Relaxed crystal structures

Zr3TeO8 (P1), relaxed in r2SCAN:
{"group": "P1", "cell": {"a": 5.227, "b": 5.29, "c": 5.392, "alpha": 90.05, "beta": 97.71, "gamma": 89.42}, "sites": [["Te", "1a", 0.21, 0.05, 0.19], ["Zr", "1a", 0.6958, 0.536, 0.3029], ["Zr", "1a", 0.6928, 0.9514, 0.7855], ["Zr", "1a", 0.2749, 0.4689, 0.7189], ["O", "1a", 0.0556, 0.3427, 0.346], ["O", "1a", 0.889, 0.8438, 0.1524], ["O", "1a", 0.9333, 0.6808, 0.6545], ["O", "1a", 0.051, 0.1687, 0.8603], ["O", "1a", 0.4551, 0.734, 0.5069], ["O", "1a", 0.5257, 0.2666, 0.0282], ["O", "1a", 0.557, 0.252, 0.5492], ["O", "1a", 0.4363, 0.7364, 0.9807]]}

Zr3CCl8 (Fmmm), relaxed in r2SCAN:
{"group": "Fmmm", "cell": {"a": 14.737, "b": 12.516, "c": 19.309}, "sites": [["C", "8i", 0, 0, 0.0705], ["Zr", "8g", 0.1121, 0, 0], ["Zr", "16m", 0, 0.143, 0.1323], ["Cl", "32p", 0.1657, 0.141, 0.0904], ["Cl", "8i", 0, 0, 0.227], ["Cl", "16m", 0, 0.318, 0.0855], ["Cl", "8c", 0, 0.25, 0.25]]}

Zr3TeO8 (P21), relaxed in r2SCAN:
{"group": "P2_1", "cell": {"a": 10.52, "b": 5.27, "c": 5.435, "beta": 98}, "sites": [["Te", "2a", 0.871, 0.05, 0.9029], ["Zr", "2a", 0.889, 0.4894, 0.4471], ["Zr", "2a", 0.6137, 0.5548, 0.0433], ["Zr", "2a", 0.6025, 0.9682, 0.5273], ["O", "2a", 0.7862, 0.3749, 0.1005], ["O", "2a", 0.7037, 0.8474, 0.8799], ["O", "2a", 0.7125, 0.6964, 0.3936], ["O", "2a", 0.7702, 0.1959, 0.6044], ["O", "2a", 0.998, 0.7614, 0.2725], ["O", "2a", 0.9492, 0.7824, 0.7058], ["O", "2a", 0.5237, 0.2744, 0.7789], ["O", "2a", 0.528, 0.2614, 0.2787]]}

Zr3TeO8 (Pc), relaxed in r2SCAN:
{"group": "Pc", "cell": {"a": 10.422, "b": 5.285, "c": 5.433, "beta": 97.69}, "sites": [["Te", "2a", 0.868, 0.7754, 0.895], ["Zr", "2a", 0.1036, 0.7151, 0.5347], ["Zr", "2a", 0.3715, 0.7909, 0.9427], ["Zr", "2a", 0.5894, 0.2958, 0.0091], ["O", "2a", 0.7735, 0.8815, 0.5765], ["O", "2a", 0.6928, 0.5636, 0.8497], ["O", "2a", 0.9701, 0.5137, 0.7399], ["O", "2a", 0.0224, 0.9951, 0.7919], ["O", "2a", 0.2109, 0.563, 0.8783], ["O", "2a", 0.2716, 0.9303, 0.5957], ["O", "2a", 0.4581, 0.5076, 0.1988], ["O", "2a", 0.511, 0.0046, 0.7561]]}

Zr3TeO8 (P-1), relaxed in r2SCAN:
{"group": "P-1", "cell": {"a": 5.229, "b": 5.287, "c": 10.825, "alpha": 90.46, "beta": 98.84, "gamma": 89.16}, "sites": [["Te", "2i", 0.218, 0.0481, 0.8475], ["Zr", "2i", 0.6919, 0.5338, 0.894], ["Zr", "2i", 0.7005, 0.9569, 0.6434], ["Zr", "2i", 0.2739, 0.4609, 0.6023], ["O", "2i", 0.0524, 0.3236, 0.9274], ["O", "2i", 0.9072, 0.841, 0.824], ["O", "2i", 0.9332, 0.6796, 0.5737], ["O", "2i", 0.0548, 0.1778, 0.6787], ["O", "2i", 0.4342, 0.726, 0.9862], ["O", "2i", 0.5472, 0.2699, 0.7494], ["O", "2i", 0.5491, 0.2423, 0.5096], ["O", "2i", 0.4485, 0.7365, 0.7296]]}

Zr3TeO8 (P21/c), relaxed in r2SCAN:
{"group": "P2_1/c", "cell": {"a": 21.923, "b": 5.208, "c": 5.381, "beta": 99.47}, "sites": [["Te", "4e", 0.4182, 0.9937, 0.1885], ["Zr", "4e", 0.0527, 0.5412, 0.2898], ["Zr", "4e", 0.1823, 0.0391, 0.2095], ["Zr", "4e", 0.2875, 0.5326, 0.2918], ["O", "4e", 0.0116, 0.2563, 0.0241], ["O", "4e", 0.1023, 0.8243, 0.1481], ["O", "4e", 0.1328, 0.325, 0.351], ["O", "4e", 0.2244, 0.7559, 0.4778], ["O", "4e", 0.2459, 0.2572, 0.021], ["O", "4e", 0.3346, 0.8557, 0.1753], ["O", "4e", 0.3682, 0.3505, 0.3547], ["O", "4e", 0.4422, 0.693, 1.0168]]}

Zr3SbO8 (P1), relaxed in r2SCAN:
{"group": "P1", "cell": {"a": 10.484, "b": 5.225, "c": 5.396, "alpha": 90.42, "beta": 97.39, "gamma": 87.4}, "sites": [["Sb", "1a", 0.867, 0.04, 0.953], ["Sb", "1a", 0.1246, 0.5859, 0.101], ["Zr", "1a", 0.8795, 0.4803, 0.5093], ["Zr", "1a", 0.1083, 1.0223, 0.5819], ["Zr", "1a", 0.61, 0.5526, 0.0727], ["Zr", "1a", 0.3829, 0.0708, 0.9915], ["Zr", "1a", 0.6027, 0.9806, 0.5603], ["Zr", "1a", 0.3876, 0.4925, 0.5045], ["O", "1a", 0.7883, 0.3211, 0.1441], ["O", "1a", 0.2134, 0.8962, 0.9295], ["O", "1a", 0.7141, 0.8293, 0.9156], ["O", "1a", 0.2989, 0.3699, 0.1556], ["O", "1a", 0.7103, 0.7, 0.4086], ["O", "1a", 0.2821, 0.2251, 0.643], ["O", "1a", 0.7623, 0.2064, 0.6455], ["O", "1a", 0.2184, 0.7349, 0.429], ["O", "1a", 0.9674, 0.87, 0.243], ["O", "1a", -0.0092, 0.2532, 0.8154], ["O", "1a", 0.951, 0.7876, 0.7222], ["O", "1a", 0.0426, 0.3471, 0.3808], ["O", "1a", 0.5197, 0.2793, 0.8132], ["O", "1a", 0.4738, 0.7869, 0.2534], ["O", "1a", 0.5295, 0.2757, 0.3155], ["O", "1a", 0.478, 0.7701, 0.7577]]}

Zr3SbO8 (P1), relaxed in r2SCAN:
{"group": "P1", "cell": {"a": 21.35, "b": 5.142, "c": 5.381, "alpha": 89.45, "beta": 86.7, "gamma": 96.83}, "sites": [["Sb", "1a", 0.4272, 0.214, 0.796], ["Sb", "1a", 0.6995, 0.8305, 0.3644], ["Sb", "1a", 0.5668, 0.7141, 0.8298], ["Sb", "1a", 0.5631, 0.3056, 0.3117], ["Zr", "1a", 0.0568, 0.5485, 0.1915], ["Zr", "1a", 0.057, 0.9699, 0.6915], ["Zr", "1a", 0.1893, 0.115, -0.0049], ["Zr", "1a", 0.1897, 0.5406, 0.4949], ["Zr", "1a", 0.2995, 0.6629, -0.0132], ["Zr", "1a", 0.2985, 0.0989, 0.4845], ["Zr", "1a", 0.4325, 0.7141, 0.3084], ["Zr", "1a", 0.7009, 0.2706, 0.8878], ["Zr", "1a", 0.8167, 0.8578, 0.8961], ["Zr", "1a", 0.8145, 0.4224, 0.4042], ["Zr", "1a", 0.9477, 0.4193, 0.7069], ["Zr", "1a", 0.9471, -0.0058, 0.2095], ["O", "1a", 0.0141, 0.2421, -0.0322], ["O", "1a", 0.0134, 0.2347, 0.4677], ["O", "1a", 0.9906, 0.7222, 0.9335], ["O", "1a", 0.9913, 0.7318, 0.4326], ["O", "1a", 0.1083, 0.8508, -0.0032], ["O", "1a", 0.1082, 0.7192, 0.498], ["O", "1a", 0.8968, 0.1214, 0.9095], ["O", "1a", 0.8958, 0.2409, 0.4066], ["O", "1a", 0.1384, 0.3658, 0.1899], ["O", "1a", 0.1383, 0.2344, 0.6881], ["O", "1a", 0.8684, 0.6205, 0.691], ["O", "1a", 0.8661, 0.7193, 0.1951], ["O", "1a", 0.2307, 0.8477, 0.2169], ["O", "1a", 0.2328, 0.847, 0.7178], ["O", "1a", 0.7843, 0.1761, 0.7252], ["O", "1a", 0.7712, 0.0856, 0.2124], ["O", "1a", 0.2557, 0.3701, 0.7551], ["O", "1a", 0.2564, 0.3521, 0.2543], ["O", "1a", 0.7444, 0.5795, 0.1346], ["O", "1a", 0.7476, 0.653, 0.6187], ["O", "1a", 0.3435, -0.0027, 0.8205], ["O", "1a", 0.3429, 0.82, 0.3114], ["O", "1a", 0.3876, 0.4971, 0.9871], ["O", "1a", 0.3855, 0.3547, 0.5005], ["O", "1a", 0.4575, 0.936, 0.5879], ["O", "1a", 0.4603, 0.0508, 0.0779], ["O", "1a", 0.5065, 0.4351, 0.6632], ["O", "1a", 0.5169, 0.5856, 0.1673], ["O", "1a", 0.6155, 0.4308, -0.0356], ["O", "1a", 0.6223, 0.5939, 0.4708], ["O", "1a", 0.6577, -0.0449, 0.0784], ["O", "1a", 0.6688, 0.0992, 0.5717]]}

Zr3SbO8 (P1), relaxed in r2SCAN:
{"group": "P1", "cell": {"a": 22.017, "b": 5.135, "c": 5.41, "alpha": 90.11, "beta": 97.14, "gamma": 90.43}, "sites": [["Sb", "1a", 0.058, 0.72, 0.545], ["Sb", "1a", 0.7588, 0.2556, -0.0009], ["Sb", "1a", 0.8659, 0.7274, 0.916], ["Sb", "1a", 0.9544, 0.1649, 0.4245], ["Zr", "1a", 0.0467, 0.2737, -0.0077], ["Zr", "1a", 0.1822, 0.8095, 0.9339], ["Zr", "1a", 0.1782, 0.234, 0.4202], ["Zr", "1a", 0.2858, 0.7332, 0.4923], ["Zr", "1a", 0.2862, 0.3128, -0.0105], ["Zr", "1a", 0.4144, 0.8174, 0.8917], ["Zr", "1a", 0.4139, 0.2381, 0.3917], ["Zr", "1a", 0.52, 0.7449, 0.4511], ["Zr", "1a", 0.5214, 0.3168, -0.0484], ["Zr", "1a", 0.6471, 0.8156, 0.8627], ["Zr", "1a", 0.6459, 0.2633, 0.3821], ["Zr", "1a", 0.7639, 0.7305, 0.4164], ["O", "1a", 0.1028, 0.5707, 0.8564], ["O", "1a", 0.0962, 0.4548, 0.3484], ["O", "1a", 0.1333, 0.9395, 0.5798], ["O", "1a", 0.131, 0.0802, 0.0823], ["O", "1a", 0.2214, 0.5246, 0.1843], ["O", "1a", 0.2216, 0.514, 0.6814], ["O", "1a", 0.2438, 0.0254, 0.738], ["O", "1a", 0.2439, 1.0193, 0.2385], ["O", "1a", 0.336, 0.5853, 0.8289], ["O", "1a", 0.336, 0.4658, 0.3284], ["O", "1a", 0.3631, 0.9671, 0.5537], ["O", "1a", 0.3631, 0.0849, 0.0532], ["O", "1a", 0.4561, 0.5312, 0.1433], ["O", "1a", 0.4563, 0.5274, 0.6431], ["O", "1a", 0.477, 0.0334, 0.6984], ["O", "1a", 0.4772, 1.0266, 0.1984], ["O", "1a", 0.5725, 0.5723, 0.7722], ["O", "1a", 0.5714, 0.4957, 0.2725], ["O", "1a", 0.5946, 0.9948, 0.5404], ["O", "1a", 0.5958, 0.079, 0.0378], ["O", "1a", 0.6946, 0.511, 0.079], ["O", "1a", 0.6863, 0.5933, 0.5612], ["O", "1a", 0.7082, 0.0857, 0.7181], ["O", "1a", 0.7077, 0.0245, 0.2132], ["O", "1a", 0.8016, 0.467, 0.7749], ["O", "1a", 0.8082, 0.438, 0.2692], ["O", "1a", 0.8364, 0.9028, 0.6072], ["O", "1a", 0.8078, -0.0627, 0.0862], ["O", "1a", 0.9708, 0.3695, 0.1288], ["O", "1a", 0.9967, 0.4613, 0.6325], ["O", "1a", 0.0173, 0.9802, 0.7423], ["O", "1a", 0.0183, 0.934, 0.2737]]}

Zr3O5(SO3) (P21/c), relaxed in r2SCAN:
{"group": "P2_1/c", "cell": {"a": 21.116, "b": 5.269, "c": 5.386, "beta": 99.28}, "sites": [["S", "4e", 0.4204, -0.0277, 0.1264], ["Zr", "4e", 0.0542, 0.5429, 0.2891], ["Zr", "4e", 0.1881, 0.042, 0.2092], ["Zr", "4e", 0.2958, 0.5405, 0.2908], ["O", "4e", 0.0123, 0.2577, 0.0245], ["O", "4e", 0.1047, 0.8305, 0.1517], ["O", "4e", 0.1376, 0.3304, 0.3468], ["O", "4e", 0.2296, 0.755, 0.4726], ["O", "4e", 0.2546, 0.2605, 0.023], ["O", "4e", 0.3431, 0.8491, 0.1659], ["O", "4e", 0.3853, 0.3918, 0.3771], ["O", "4e", 0.4554, 0.7576, 0.0522]]}

Zr3TeO8 (P-1), relaxed in r2SCAN:
{"group": "P-1", "cell": {"a": 7.011, "b": 5.322, "c": 7.993, "alpha": 90.35, "beta": 88.57, "gamma": 89.81}, "sites": [["Te", "2i", 0.9522, 0.0658, 0.2273], ["Zr", "2i", 0.5081, 0.0526, 0.7156], ["Zr", "2i", 0.2579, 0.5276, 0.0409], ["Zr", "2i", 0.7433, 0.5441, 0.5401], ["O", "2i", 0.955, 0.3489, 0.3842], ["O", "2i", 0.4493, 0.3153, 0.8999], ["O", "2i", 0.7053, 0.1737, 0.1469], ["O", "2i", 0.2294, 0.1461, 0.6212], ["O", "2i", 0.0227, 0.2773, 0.0141], ["O", "2i", 0.5388, 0.2629, 0.4854], ["O", "2i", 0.3037, 0.2434, 0.2392], ["O", "2i", 0.2384, 0.7233, 0.2648]]}

Zr3TeO8 (P21/c), relaxed in r2SCAN:
{"group": "P2_1/c", "cell": {"a": 21.809, "b": 5.107, "c": 5.405, "beta": 94.53}, "sites": [["Te", "4e", 0.4161, 0.5181, 0.2441], ["Zr", "4e", 0.0643, 0.0406, 0.1889], ["Zr", "4e", 0.1718, 0.5389, 0.2266], ["Zr", "4e", 0.2989, 0.04, 0.117], ["O", "4e", 0.0125, 0.3019, 0.3662], ["O", "4e", 0.1079, 0.7518, 0.4313], ["O", "4e", 0.1279, 0.2529, -0.016], ["O", "4e", 0.2246, 0.7909, 0.0394], ["O", "4e", 0.2456, 0.2849, 0.3046], ["O", "4e", 0.3392, 0.6815, 0.289], ["O", "4e", 0.3598, 0.2986, 0.935], ["O", "4e", 0.4437, 0.8398, 0.0777]]}

Zr3TeO8 (Pca21), relaxed in r2SCAN:
{"group": "Pca2_1", "cell": {"a": 5.208, "b": 21.594, "c": 5.379}, "sites": [["Te", "4a", 0.9937, 0.4192, 0.908], ["Zr", "4a", 0.5406, 0.0529, 0.2656], ["Zr", "4a", 0.0392, 0.1829, 0.0899], ["Zr", "4a", 0.5331, 0.2882, 0.1014], ["O", "4a", 0.2519, 0.012, 0.0116], ["O", "4a", 0.8222, 0.1032, 0.0819], ["O", "4a", 0.3251, 0.1331, 0.2644], ["O", "4a", 0.756, 0.2251, 0.3301], ["O", "4a", 0.257, 0.2465, 0.8585], ["O", "4a", 0.8557, 0.3355, 0.953], ["O", "4a", 0.353, 0.3692, 0.109], ["O", "4a", 0.6937, 0.4437, 0.721]]}
